Relaxed crystal structures

Y3Sc2Zr3N8 (R-3m), relaxed in r2SCAN:
{"group": "R-3m", "cell": {"a": 6.596, "c": 16.257}, "sites": [["Sc", "3a", 0, 0, 0], ["Sc", "3b", 0, 0, 0.5], ["Y", "9d", 0.5, 0, 0.5], ["Zr", "9e", 0.5, 0, 0], ["N", "6c", 0, 0, 0.2562], ["N", "18h", 0.1624, 0.8376, 0.5877]]}
